Relaxed structures: F-43m SiGe(110) on Immm CsO(011)

3 cells of SiGe(110) on 3 of CsO(011), with [001] along [11-1]; the film is strained by +0.7% and −3.3% in the plane and +1.3% along its normal. The learned potential PET-MAD placed the film on the substrate, for up to three pairs of terminations. DFT then relaxed up to 6 Å on each side of the interface, with the rest of the substrate held and the rest of the film rigid, and the same atoms of each slab alone.

The interface (Cs24Ge36H6O24Si36), relaxed in r2SCAN+rVV10:
126
Lattice="2.1404 4.9187 0 -10.7018 4.9187 0 0 0 57.6" pbc="T T F"
Cs -0.017 1.579 6.957
Cs -6.438 6.498 6.957
Cs -2.157 6.498 6.957
O -8.581 4.653 7.681
O -4.301 4.653 7.681
O -0.02 4.653 7.681
O -8.58 5.663 8.796
O -4.299 5.663 8.796
O -0.019 5.663 8.796
Cs -6.434 3.758 9.439
Cs -2.153 3.757 9.439
Cs -8.574 8.676 9.439
Cs -8.561 5.817 11.902
Cs -4.281 5.817 11.902
Cs 0 5.817 11.902
O -6.421 3.91 12.537
O -2.14 3.91 12.537
O -8.561 8.829 12.537
O -6.421 4.888 13.684
O -2.14 4.888 13.684
O -8.561 9.807 13.684
Cs -4.281 2.982 14.319
Cs 0 2.982 14.319
Cs -6.421 7.901 14.319
Cs 0 0.122 16.759
Cs -6.421 5.04 16.759
Cs -2.14 5.04 16.759
O -4.281 3.134 17.395
O 0 3.135 17.395
O -6.421 8.053 17.395
O -8.561 4.112 18.541
O -4.281 4.112 18.541
O 0 4.112 18.541
Cs -2.14 2.206 19.176
Cs -8.561 7.125 19.176
Cs -4.281 7.125 19.176
Cs -8.612 4.268 21.658
Cs -4.223 4.272 21.652
Cs 0.007 4.269 21.711
O -4.26 7.272 22.188
O -2.107 2.312 22.305
O -8.604 7.203 22.253
O -6.415 3.364 23.234
O -8.573 8.179 23.328
O -2.118 3.324 23.351
Cs -6.384 6.365 24.139
Cs -2.143 6.461 24.269
Cs -0.013 1.465 24.388
Ge -0.768 4.435 27.257
Ge -4.359 6.081 27.322
Ge -7.916 7.756 27.266
Si 0.562 2.633 28.128
Si -3.004 4.25 28.096
Si -6.61 5.913 28.118
Si -0.495 5.455 29.499
Si -4.049 7.123 29.52
Si -7.633 8.739 29.514
Ge -0.267 0.992 29.614
Ge -3.821 2.629 29.611
Ge -7.41 4.277 29.619
Ge -0.96 4.268 31.548
Ge -4.527 5.911 31.549
Si 0.258 2.208 31.604
Si -3.303 3.851 31.601
Si -6.872 5.493 31.605
Ge -8.101 7.545 31.554
Ge -0.26 0.969 33.561
Ge -3.827 2.609 33.561
Ge -7.395 4.248 33.561
Si -0.455 5.478 33.561
Si -4.022 7.117 33.561
Si -7.59 8.757 33.561
Si 0.258 2.198 35.542
Si -3.309 3.838 35.542
Ge -0.974 4.248 35.542
Si -6.876 5.477 35.542
Ge -4.541 5.888 35.542
Ge -8.108 7.528 35.542
Ge -0.26 0.969 37.522
Ge -3.827 2.609 37.522
Ge -7.395 4.248 37.522
Si -0.455 5.478 37.522
Si -4.022 7.117 37.522
Si -7.59 8.757 37.522
Si 0.258 2.198 39.503
Si -3.309 3.838 39.503
Ge -0.974 4.248 39.503
Si -6.876 5.477 39.503
Ge -4.541 5.888 39.503
Ge -8.108 7.528 39.503
Ge -0.26 0.969 41.484
Ge -3.827 2.609 41.484
Ge -7.395 4.248 41.484
Si -0.455 5.478 41.484
Si -4.022 7.117 41.484
Si -7.59 8.757 41.484
Si 0.258 2.198 43.464
Si -3.309 3.838 43.464
Ge -0.974 4.248 43.465
Si -6.876 5.477 43.464
Ge -4.541 5.888 43.465
Ge -8.108 7.528 43.465
Ge -0.258 0.969 45.442
Ge -3.825 2.609 45.442
Ge -7.393 4.248 45.442
Si -0.453 5.479 45.443
Si -4.02 7.118 45.443
Si -7.588 8.758 45.443
Si 0.26 2.199 47.422
Si -3.307 3.838 47.422
Ge -0.969 4.252 47.42
Si -6.875 5.478 47.422
Ge -4.536 5.891 47.42
Ge -8.103 7.531 47.42
Ge -0.262 0.958 49.381
Ge -3.83 2.598 49.381
Ge -7.397 4.237 49.381
Si -0.455 5.486 49.392
Si -4.023 7.125 49.392
Si -7.59 8.765 49.392
H 0.137 1.803 50.601
H -3.431 3.443 50.601
H -0.85 4.652 50.567
H -6.998 5.082 50.601
H -4.417 6.292 50.567
H -7.984 7.931 50.567

The strained slab of F-43m SiGe(110) alone (Ge36H6Si36), relaxed in r2SCAN+rVV10:
78
Lattice="2.1404 4.9187 0 -10.7018 4.9187 0 0 0 38.4" pbc="T T F"
Ge -0.776 4.478 7.543
Ge -4.343 6.117 7.543
Ge -7.91 7.757 7.543
Si 0.543 2.611 8.34
Si -3.024 4.25 8.34
Si -6.592 5.89 8.34
Si -0.483 5.478 9.776
Si -4.05 7.118 9.776
Si -7.618 8.757 9.776
Ge -0.261 0.993 9.868
Ge -3.828 2.633 9.869
Ge -7.395 4.272 9.868
Ge -0.953 4.289 11.818
Ge -4.52 5.929 11.818
Ge -8.087 7.568 11.818
Si 0.269 2.23 11.856
Si -3.298 3.869 11.856
Si -6.865 5.509 11.856
Ge -0.249 0.991 13.823
Ge -3.817 2.631 13.823
Ge -7.384 4.27 13.823
Si -0.444 5.499 13.823
Si -4.011 7.139 13.823
Si -7.579 8.778 13.823
Si 0.269 2.22 15.804
Si -3.298 3.86 15.804
Ge -0.963 4.27 15.804
Si -6.865 5.499 15.804
Ge -4.53 5.91 15.804
Ge -8.097 7.549 15.804
Ge -0.249 0.991 17.785
Ge -3.817 2.631 17.785
Ge -7.384 4.27 17.785
Si -0.444 5.499 17.785
Si -4.011 7.139 17.785
Si -7.579 8.778 17.785
Si 0.269 2.22 19.765
Si -3.298 3.86 19.765
Ge -0.963 4.27 19.765
Si -6.865 5.499 19.765
Ge -4.53 5.91 19.765
Ge -8.097 7.549 19.765
Ge -0.249 0.991 21.746
Ge -3.817 2.631 21.746
Ge -7.384 4.27 21.746
Si -0.444 5.499 21.746
Si -4.011 7.139 21.746
Si -7.579 8.778 21.746
Si 0.269 2.22 23.727
Si -3.298 3.86 23.727
Ge -0.963 4.27 23.727
Si -6.865 5.499 23.727
Ge -4.53 5.91 23.727
Ge -8.097 7.549 23.727
Ge -0.247 0.991 25.704
Ge -3.814 2.631 25.704
Ge -7.382 4.27 25.704
Si -0.442 5.5 25.705
Si -4.01 7.14 25.705
Si -7.577 8.779 25.705
Si 0.271 2.22 27.685
Si -3.296 3.86 27.685
Ge -0.958 4.273 27.682
Si -6.864 5.5 27.685
Ge -4.525 5.913 27.682
Ge -8.092 7.553 27.682
Ge -0.251 0.98 29.643
Ge -3.819 2.619 29.643
Ge -7.386 4.259 29.643
Si -0.444 5.507 29.655
Si -4.012 7.147 29.655
Si -7.579 8.787 29.655
H -0.839 4.674 30.829
H -4.406 6.313 30.829
H -7.973 7.953 30.829
H 0.148 1.825 30.864
H -3.42 3.464 30.864
H -6.987 5.104 30.864
